Relaxed structures from a DFT study of TaCp(CO)3 adsorbed on Si-terminated TaSi2(10-12)

They can include metastable forms and reference structures, such as a clean host or a free molecule. Learned potentials proposed many of the starting structures, and made any amorphous part.

A slab (C8H5O3Si80Ta37), relaxed in rev-vdW-DF2 with the first 60 atoms held:
133
Lattice="14.3049 0 0 -1.4219 14.2341 0 0 0 25" pbc="T T F"
Si 10.787 1.638 6
Si 6.519 2.264 6.038
Si -0.297 5.197 6
Si 9.74 5.822 6.038
Si 2.923 8.755 6
Si 12.961 9.381 6.038
Si 6.144 12.314 6
Si 1.877 12.939 6.038
Si 13.721 0.529 6.488
Si 2.636 4.087 6.488
Si 5.857 7.646 6.488
Si 9.078 11.204 6.488
Ta 8.317 0.564 6.88
Si 4.068 1.101 6.86
Ta 11.538 4.123 6.88
Si 7.289 4.66 6.86
Ta 0.454 7.681 6.88
Si 10.509 8.218 6.86
Ta 3.675 11.24 6.88
Si -0.575 11.777 6.86
Ta 0.257 3.004 7.31
Ta 3.478 6.563 7.31
Ta 6.698 10.121 7.31
Ta 9.919 13.68 7.31
Ta 1.67 0.107 7.74
Ta 4.891 3.665 7.74
Ta 8.112 7.224 7.74
Ta 11.332 10.782 7.74
Si 9.069 3.049 7.759
Si 12.289 6.607 7.759
Si 1.205 10.166 7.759
Si 4.426 13.724 7.759
Si 12.182 1.921 8.132
Si 1.098 5.48 8.132
Si 4.319 9.038 8.132
Si 7.539 12.597 8.132
Si 6.761 2.045 8.581
Si 2.493 2.671 8.62
Si 9.981 5.604 8.581
Si 5.714 6.229 8.62
Si 13.202 9.162 8.581
Si 8.935 9.788 8.62
Si 2.118 12.721 8.581
Si 12.156 13.346 8.62
Si 9.695 0.936 9.069
Si 12.915 4.494 9.069
Si 1.831 8.053 9.069
Si 5.052 11.611 9.069
Si 0.042 1.508 9.442
Si 3.263 5.067 9.442
Si 6.483 8.625 9.442
Si 9.704 12.184 9.442
Ta 4.291 0.971 9.461
Ta 7.512 4.53 9.461
Ta 10.733 8.088 9.461
Ta -0.351 11.647 9.461
Ta 10.536 3.411 9.891
Ta -0.548 6.97 9.891
Ta 2.672 10.528 9.891
Ta 5.893 14.087 9.891
Ta 11.938 0.501 10.302
Si 5.048 3.438 10.304
Si 8.271 7.008 10.306
Ta 4.087 7.635 10.293
Si 11.477 10.552 10.31
Ta 7.302 11.19 10.295
Ta 0.865 4.064 10.355
Si 0.406 14.123 10.358
Si 8.17 2.326 10.685
Si 11.399 5.887 10.687
Si 0.328 9.429 10.691
Si 3.538 13.002 10.698
Si 1.694 6.617 11.146
Si 12.418 13.119 11.089
Si 2.748 2.47 11.216
Si 12.79 3.063 11.213
Si 5.925 6.021 11.242
Si 4.913 10.201 11.171
Si 8.128 13.736 11.162
Si 9.137 9.58 11.254
Si 5.658 1.339 11.699
Si 8.847 4.932 11.71
Si 12.087 8.46 11.71
Si 1.001 12.02 11.713
Ta 3.521 4.975 12.012
Ta 6.721 8.53 12.031
Ta 9.967 12.085 12.044
Si 10.3 1.96 12.131
Ta 0.288 1.318 12.172
Si 13.602 5.484 12.202
Si 2.541 9.053 12.194
Si 5.764 12.589 12.201
Ta 3.357 0.242 12.448
Ta 6.536 3.793 12.375
Ta 9.758 7.352 12.377
Ta 12.982 10.857 12.371
Ta 7.915 0.916 12.829
Ta 11.098 4.471 12.793
Ta 0.056 8.033 12.834
Ta 3.274 11.596 12.841
Si 4.344 7.434 12.928
Si 7.609 10.969 12.939
Si 12.071 0.315 12.954
Si 1.222 3.954 13.044
Si 4.209 2.696 13.214
Si 7.348 6.23 13.236
Si 10.582 9.75 13.246
Si 12.585 13.134 13.446
Si 8.853 3.33 13.626
Si 1.925 6.455 13.555
Si 12.081 6.858 13.612
Si 4.944 9.813 13.584
Si 1.019 10.401 13.629
Si 8.168 13.374 13.578
Si 4.278 13.979 13.637
Si 12.643 2.609 13.667
C 1.438 0.627 13.762
O 0.939 14.194 14.334
Ta 0.517 2.455 15.2
C 2.364 3.297 15.589
C -0.106 4.369 15.581
O -0.488 5.403 15.947
H 12.381 0.61 16.029
H -0.93 13.629 16.035
O 3.28 3.838 16.066
C 13.301 1.013 16.447
C 0.263 0.37 16.46
C 1.191 1.21 17.13
C 13.436 2.26 17.129
H 2.239 0.982 17.306
H 12.634 2.968 17.321
C 0.488 2.38 17.566
H 0.904 3.198 18.147

A slab (C8H5O3Si80Ta37), relaxed in rev-vdW-DF2 with the first 60 atoms held:
133
Lattice="14.3049 0 0 -1.4219 14.2341 0 0 0 25" pbc="T T F"
Si 10.787 1.638 6
Si 6.519 2.264 6.038
Si -0.297 5.197 6
Si 9.74 5.822 6.038
Si 2.923 8.755 6
Si 12.961 9.381 6.038
Si 6.144 12.314 6
Si 1.877 12.939 6.038
Si 13.721 0.529 6.488
Si 2.636 4.087 6.488
Si 5.857 7.646 6.488
Si 9.078 11.204 6.488
Ta 8.317 0.564 6.88
Si 4.068 1.101 6.86
Ta 11.538 4.123 6.88
Si 7.289 4.66 6.86
Ta 0.454 7.681 6.88
Si 10.509 8.218 6.86
Ta 3.675 11.24 6.88
Si -0.575 11.777 6.86
Ta 0.257 3.004 7.31
Ta 3.478 6.563 7.31
Ta 6.698 10.121 7.31
Ta 9.919 13.68 7.31
Ta 1.67 0.107 7.74
Ta 4.891 3.665 7.74
Ta 8.112 7.224 7.74
Ta 11.332 10.782 7.74
Si 9.069 3.049 7.759
Si 12.289 6.607 7.759
Si 1.205 10.166 7.759
Si 4.426 13.724 7.759
Si 12.182 1.921 8.132
Si 1.098 5.48 8.132
Si 4.319 9.038 8.132
Si 7.539 12.597 8.132
Si 6.761 2.045 8.581
Si 2.493 2.671 8.62
Si 9.981 5.604 8.581
Si 5.714 6.229 8.62
Si 13.202 9.162 8.581
Si 8.935 9.788 8.62
Si 2.118 12.721 8.581
Si 12.156 13.346 8.62
Si 9.695 0.936 9.069
Si 12.915 4.494 9.069
Si 1.831 8.053 9.069
Si 5.052 11.611 9.069
Si 0.042 1.508 9.442
Si 3.263 5.067 9.442
Si 6.483 8.625 9.442
Si 9.704 12.184 9.442
Ta 4.291 0.971 9.461
Ta 7.512 4.53 9.461
Ta 10.733 8.088 9.461
Ta -0.351 11.647 9.461
Ta 10.536 3.411 9.891
Ta -0.548 6.97 9.891
Ta 2.672 10.528 9.891
Ta 5.893 14.087 9.891
Ta 11.949 0.516 10.293
Si 5.042 3.441 10.308
Ta 0.863 4.072 10.3
Si 8.273 7.009 10.308
Ta 4.087 7.634 10.299
Si 11.489 10.578 10.311
Ta 7.315 11.191 10.3
Si 0.405 14.124 10.308
Si 8.184 2.324 10.696
Si 11.408 5.865 10.7
Si 0.328 9.444 10.677
Si 3.534 13.005 10.693
Si 12.773 3.067 11.177
Si 5.918 6.011 11.23
Si 1.703 6.639 11.168
Si 4.917 10.202 11.173
Si 12.371 13.142 11.242
Si 8.127 13.755 11.167
Si 2.696 2.459 11.257
Si 9.127 9.547 11.306
Si 5.633 1.359 11.701
Si 8.858 4.903 11.709
Si 12.099 8.492 11.692
Si 1.02 12.047 11.7
Ta 0.281 1.402 12.023
Ta 3.505 4.966 12.027
Ta 6.718 8.521 12.029
Ta 9.943 12.124 11.999
Si 10.405 1.931 12.231
Si 13.642 5.473 12.172
Si 2.562 9.042 12.209
Si 5.75 12.577 12.211
Ta 3.312 0.233 12.383
Ta 6.526 3.786 12.378
Ta 13.014 10.914 12.36
Ta 9.78 7.295 12.481
Ta 7.884 0.858 12.792
Ta 0.079 8.053 12.803
Ta 3.272 11.586 12.832
Si 12.21 0.278 12.939
Si 1.133 3.841 12.94
Ta 11.113 4.519 12.931
Si 4.363 7.37 12.945
Si 7.566 10.927 12.943
Si 4.15 2.66 13.238
Si 10.673 9.98 13.197
Si -0.49 13.342 13.229
Si 7.289 6.228 13.251
Si 12.813 2.661 13.586
Si 8.761 3.151 13.587
Si 1.717 6.241 13.576
Si 4.861 9.735 13.577
Si 1.016 10.432 13.603
Si 8.115 13.312 13.577
Si 4.212 13.981 13.608
Si 12.203 6.914 13.662
C 10.395 8.027 14.374
C 9.953 4.548 14.816
O 10.54 9.328 14.783
O 9.058 3.629 15.224
Ta 10.627 6.291 15.601
C 12.6 5.712 15.969
O 13.673 5.364 16.243
H 8.446 8.341 16.354
H 7.729 5.727 16.483
C 9.001 7.547 16.847
C 8.622 6.173 16.914
C 10.245 7.698 17.523
C 9.633 5.475 17.635
H 10.807 8.624 17.622
H 9.643 4.407 17.838
C 10.632 6.418 18.011
H 11.533 6.199 18.578

A slab (C8H5O3Si80Ta37), relaxed in rev-vdW-DF2 with the first 60 atoms held:
133
Lattice="14.3049 0 0 -1.4219 14.2341 0 0 0 25" pbc="T T F"
Si 10.787 1.638 6
Si 6.519 2.264 6.038
Si -0.297 5.197 6
Si 9.74 5.822 6.038
Si 2.923 8.755 6
Si 12.961 9.381 6.038
Si 6.144 12.314 6
Si 1.877 12.939 6.038
Si 13.721 0.529 6.488
Si 2.636 4.087 6.488
Si 5.857 7.646 6.488
Si 9.078 11.204 6.488
Ta 8.317 0.564 6.88
Si 4.068 1.101 6.86
Ta 11.538 4.123 6.88
Si 7.289 4.66 6.86
Ta 0.454 7.681 6.88
Si 10.509 8.218 6.86
Ta 3.675 11.24 6.88
Si -0.575 11.777 6.86
Ta 0.257 3.004 7.31
Ta 3.478 6.563 7.31
Ta 6.698 10.121 7.31
Ta 9.919 13.68 7.31
Ta 1.67 0.107 7.74
Ta 4.891 3.665 7.74
Ta 8.112 7.224 7.74
Ta 11.332 10.782 7.74
Si 9.069 3.049 7.759
Si 12.289 6.607 7.759
Si 1.205 10.166 7.759
Si 4.426 13.724 7.759
Si 12.182 1.921 8.132
Si 1.098 5.48 8.132
Si 4.319 9.038 8.132
Si 7.539 12.597 8.132
Si 6.761 2.045 8.581
Si 2.493 2.671 8.62
Si 9.981 5.604 8.581
Si 5.714 6.229 8.62
Si 13.202 9.162 8.581
Si 8.935 9.788 8.62
Si 2.118 12.721 8.581
Si 12.156 13.346 8.62
Si 9.695 0.936 9.069
Si 12.915 4.494 9.069
Si 1.831 8.053 9.069
Si 5.052 11.611 9.069
Si 0.042 1.508 9.442
Si 3.263 5.067 9.442
Si 6.483 8.625 9.442
Si 9.704 12.184 9.442
Ta 4.291 0.971 9.461
Ta 7.512 4.53 9.461
Ta 10.733 8.088 9.461
Ta -0.351 11.647 9.461
Ta 10.536 3.411 9.891
Ta -0.548 6.97 9.891
Ta 2.672 10.528 9.891
Ta 5.893 14.087 9.891
Ta 11.938 0.518 10.34
Si 5.052 3.441 10.309
Ta 0.87 4.065 10.299
Si 8.264 7 10.31
Ta 4.085 7.633 10.301
Si 11.478 10.546 10.301
Ta 7.303 11.187 10.296
Si 0.425 14.135 10.355
Si 8.18 2.327 10.699
Si 11.4 5.883 10.681
Si 0.327 9.428 10.685
Si 3.547 13.002 10.698
Si 12.366 13.12 11.12
Si 12.779 3.055 11.181
Si 5.918 6.013 11.25
Si 1.696 6.633 11.158
Si 9.132 9.56 11.246
Si 4.909 10.206 11.18
Si 8.132 13.749 11.164
Si 2.722 2.458 11.258
Si 5.637 1.335 11.724
Si 8.865 4.919 11.707
Si 12.078 8.453 11.721
Si 1.023 12.006 11.682
Ta 3.5 4.97 12.031
Ta 6.719 8.526 12.026
Ta 9.944 12.065 12.011
Ta 0.312 1.351 12.12
Si 10.366 1.947 12.205
Si 13.609 5.513 12.165
Si 2.533 9.05 12.211
Si 5.759 12.593 12.196
Ta 6.546 3.79 12.386
Ta 9.759 7.336 12.381
Ta 12.981 10.842 12.35
Ta 3.318 0.241 12.521
Ta 7.913 0.912 12.83
Ta 11.147 4.491 12.804
Ta 0.047 8.033 12.835
Ta 3.268 11.599 12.845
Si 1.09 3.914 12.916
Si 4.344 7.393 12.942
Si 7.591 10.945 12.937
Si 12.096 0.242 13.025
Si 4.226 2.727 13.232
Si 7.364 6.227 13.233
Si 10.567 9.761 13.235
Si 12.858 13.126 13.454
Si 8.88 3.348 13.628
Si 1.736 6.281 13.574
Si 12.089 6.857 13.631
Si 4.892 9.759 13.585
Si 0.992 10.42 13.628
Si 8.162 13.331 13.564
Si 4.282 13.969 13.646
Si 13.091 3.003 13.651
C 1.24 0.383 13.794
O 2.407 0.144 14.375
Ta 13.56 0.661 15.26
C 11.782 1.671 15.594
C 0.511 2.236 15.727
H 11.449 11.849 15.689
O 10.766 2.1 15.955
O 1.265 3.04 16.082
H -0.261 12.53 16.082
C 11.807 12.702 16.265
C -1.129 13.049 16.486
H 9.914 13.63 17.01
C 10.999 13.642 16.957
C -1.091 14.197 17.313
C 13.291 0.348 17.606
H 1.233 0.457 17.666
H 12.982 1.169 18.246

A slab (C8H5O3Si80Ta37), relaxed in rev-vdW-DF2 with the first 60 atoms held:
133
Lattice="14.3049 0 0 -1.4219 14.2341 0 0 0 25" pbc="T T F"
Si 10.787 1.638 6
Si 6.519 2.264 6.038
Si -0.297 5.197 6
Si 9.74 5.822 6.038
Si 2.923 8.755 6
Si 12.961 9.381 6.038
Si 6.144 12.314 6
Si 1.877 12.939 6.038
Si 13.721 0.529 6.488
Si 2.636 4.087 6.488
Si 5.857 7.646 6.488
Si 9.078 11.204 6.488
Ta 8.317 0.564 6.88
Si 4.068 1.101 6.86
Ta 11.538 4.123 6.88
Si 7.289 4.66 6.86
Ta 0.454 7.681 6.88
Si 10.509 8.218 6.86
Ta 3.675 11.24 6.88
Si -0.575 11.777 6.86
Ta 0.257 3.004 7.31
Ta 3.478 6.563 7.31
Ta 6.698 10.121 7.31
Ta 9.919 13.68 7.31
Ta 1.67 0.107 7.74
Ta 4.891 3.665 7.74
Ta 8.112 7.224 7.74
Ta 11.332 10.782 7.74
Si 9.069 3.049 7.759
Si 12.289 6.607 7.759
Si 1.205 10.166 7.759
Si 4.426 13.724 7.759
Si 12.182 1.921 8.132
Si 1.098 5.48 8.132
Si 4.319 9.038 8.132
Si 7.539 12.597 8.132
Si 6.761 2.045 8.581
Si 2.493 2.671 8.62
Si 9.981 5.604 8.581
Si 5.714 6.229 8.62
Si 13.202 9.162 8.581
Si 8.935 9.788 8.62
Si 2.118 12.721 8.581
Si 12.156 13.346 8.62
Si 9.695 0.936 9.069
Si 12.915 4.494 9.069
Si 1.831 8.053 9.069
Si 5.052 11.611 9.069
Si 0.042 1.508 9.442
Si 3.263 5.067 9.442
Si 6.483 8.625 9.442
Si 9.704 12.184 9.442
Ta 4.291 0.971 9.461
Ta 7.512 4.53 9.461
Ta 10.733 8.088 9.461
Ta -0.351 11.647 9.461
Ta 10.536 3.411 9.891
Ta -0.548 6.97 9.891
Ta 2.672 10.528 9.891
Ta 5.893 14.087 9.891
Ta 11.952 0.508 10.294
Si 5.053 3.464 10.312
Ta 0.864 4.078 10.298
Si 8.263 7.01 10.308
Ta 4.088 7.635 10.292
Si 11.49 10.562 10.309
Ta 7.31 11.186 10.298
Si 0.395 14.115 10.307
Si 8.167 2.313 10.721
Si 11.398 5.894 10.678
Si 0.312 9.448 10.692
Si 3.536 13.004 10.701
Si 2.692 2.452 11.208
Si 12.789 3.074 11.161
Si 1.695 6.646 11.171
Si 4.918 10.182 11.163
Si 8.141 13.743 11.169
Si 5.917 6.014 11.282
Si 9.149 9.575 11.253
Si 12.364 13.131 11.254
Si 5.64 1.369 11.668
Si 8.859 4.93 11.708
Si 12.089 8.483 11.707
Si 0.996 12.038 11.717
Ta 0.282 1.403 12.03
Ta 3.495 4.963 12.016
Ta 6.736 8.521 12.027
Ta 9.949 12.081 12.028
Si 10.415 1.917 12.199
Si 13.64 5.481 12.197
Si 2.534 9.026 12.201
Si 5.808 12.565 12.207
Ta 3.298 0.243 12.384
Ta 9.764 7.35 12.376
Ta 12.981 10.906 12.386
Ta 6.532 3.756 12.476
Ta 11.171 4.494 12.793
Ta 0.044 8.031 12.827
Ta 3.257 11.536 12.828
Si 12.214 0.281 12.933
Ta 7.885 0.949 12.902
Si 1.142 3.807 12.944
Si 4.358 7.372 12.924
Si 7.597 10.933 12.949
Si 4.036 2.678 13.221
Si 10.593 9.778 13.245
Si -0.508 13.335 13.249
Si 7.369 6.234 13.31
Si 4.162 13.864 13.453
Si 12.784 2.671 13.568
Si 1.617 6.165 13.572
Si 12.101 6.87 13.599
Si 4.928 9.764 13.575
Si 0.997 10.419 13.616
Si 8.192 13.386 13.573
Si 8.967 3.437 13.69
C 6.943 2.667 14.291
O 6.894 1.475 14.796
H 4.272 5.408 15.175
Ta 7.253 4.601 15.464
C 8.669 6.091 15.727
C 4.966 5.157 15.974
O 9.402 6.945 16.018
H 4.708 2.938 16.174
C 8.711 3.415 16.332
C 5.19 3.856 16.506
H 5.85 7.15 16.508
C 5.808 6.075 16.667
O 9.475 2.761 16.911
C 6.173 3.959 17.523
C 6.565 5.329 17.626
H 6.555 3.138 18.124
H 7.286 5.735 18.33

A slab (C8H5O3Si80Ta37), relaxed in rev-vdW-DF2 with the first 60 atoms held:
133
Lattice="14.3049 0 0 -1.4219 14.2341 0 0 0 25" pbc="T T F"
Si 10.787 1.638 6
Si 6.519 2.264 6.038
Si -0.297 5.197 6
Si 9.74 5.822 6.038
Si 2.923 8.755 6
Si 12.961 9.381 6.038
Si 6.144 12.314 6
Si 1.877 12.939 6.038
Si 13.721 0.529 6.488
Si 2.636 4.087 6.488
Si 5.857 7.646 6.488
Si 9.078 11.204 6.488
Ta 8.317 0.564 6.88
Si 4.068 1.101 6.86
Ta 11.538 4.123 6.88
Si 7.289 4.66 6.86
Ta 0.454 7.681 6.88
Si 10.509 8.218 6.86
Ta 3.675 11.24 6.88
Si -0.575 11.777 6.86
Ta 0.257 3.004 7.31
Ta 3.478 6.563 7.31
Ta 6.698 10.121 7.31
Ta 9.919 13.68 7.31
Ta 1.67 0.107 7.74
Ta 4.891 3.665 7.74
Ta 8.112 7.224 7.74
Ta 11.332 10.782 7.74
Si 9.069 3.049 7.759
Si 12.289 6.607 7.759
Si 1.205 10.166 7.759
Si 4.426 13.724 7.759
Si 12.182 1.921 8.132
Si 1.098 5.48 8.132
Si 4.319 9.038 8.132
Si 7.539 12.597 8.132
Si 6.761 2.045 8.581
Si 2.493 2.671 8.62
Si 9.981 5.604 8.581
Si 5.714 6.229 8.62
Si 13.202 9.162 8.581
Si 8.935 9.788 8.62
Si 2.118 12.721 8.581
Si 12.156 13.346 8.62
Si 9.695 0.936 9.069
Si 12.915 4.494 9.069
Si 1.831 8.053 9.069
Si 5.052 11.611 9.069
Si 0.042 1.508 9.442
Si 3.263 5.067 9.442
Si 6.483 8.625 9.442
Si 9.704 12.184 9.442
Ta 4.291 0.971 9.461
Ta 7.512 4.53 9.461
Ta 10.733 8.088 9.461
Ta -0.351 11.647 9.461
Ta 10.536 3.411 9.891
Ta -0.548 6.97 9.891
Ta 2.672 10.528 9.891
Ta 5.893 14.087 9.891
Ta 11.943 0.511 10.298
Ta 0.859 4.073 10.344
Si 8.27 7.001 10.307
Ta 4.09 7.624 10.305
Si 11.484 10.562 10.308
Ta 7.304 11.19 10.301
Si 0.398 14.107 10.303
Si 5.049 3.45 10.353
Si 8.187 2.331 10.7
Si 11.395 5.889 10.698
Si 0.313 9.446 10.677
Si 3.548 12.989 10.689
Si 2.726 2.438 11.118
Si 12.777 3.071 11.162
Si 5.955 6.025 11.241
Si 1.696 6.614 11.183
Si 4.917 10.189 11.161
Si 12.361 13.128 11.24
Si 8.13 13.761 11.179
Si 9.136 9.575 11.25
Si 5.668 1.323 11.675
Si 8.861 4.912 11.725
Si 12.073 8.485 11.708
Si 0.999 12.016 11.719
Ta 0.306 1.411 12.017
Ta 6.722 8.52 12.029
Ta 9.946 12.09 12.027
Si 10.405 1.914 12.19
Ta 3.518 4.878 12.167
Si 13.563 5.533 12.188
Si 2.528 9.065 12.172
Si 5.754 12.603 12.213
Ta 3.312 0.171 12.364
Ta 9.751 7.354 12.389
Ta 12.976 10.902 12.377
Ta 6.566 3.793 12.456
Ta 7.915 0.918 12.84
Ta 11.139 4.471 12.825
Ta 0.049 8.059 12.795
Ta 3.271 11.584 12.837
Si 12.257 0.27 12.942
Si 4.304 7.445 12.932
Si 7.567 10.945 12.941
Si 0.978 3.818 13.047
Si 10.576 9.789 13.236
Si -0.513 13.321 13.236
Si 7.406 6.25 13.256
Si 2.988 2.391 13.572
Si 12.788 2.644 13.561
Si 8.928 3.292 13.634
Si 12.082 6.922 13.631
Si 4.943 9.819 13.575
Si 0.997 10.423 13.627
Si 8.115 13.315 13.584
Si 4.212 13.98 13.627
C 4.528 3.875 13.676
Si 1.92 6.545 13.655
O 5.556 3.425 14.299
Ta 2.452 4.445 15.243
H 5.32 5.641 15.5
C 0.509 5.033 15.559
C 1.555 2.666 15.757
O 13.743 5.348 15.88
O 1.012 1.704 16.12
C 4.478 5.404 16.148
H 3.316 7.326 16.195
C 3.416 6.286 16.5
H 4.897 3.281 16.737
C 4.26 4.158 16.81
C 2.544 5.585 17.386
C 3.067 4.279 17.581
H 1.643 5.987 17.843
H 2.632 3.508 18.212
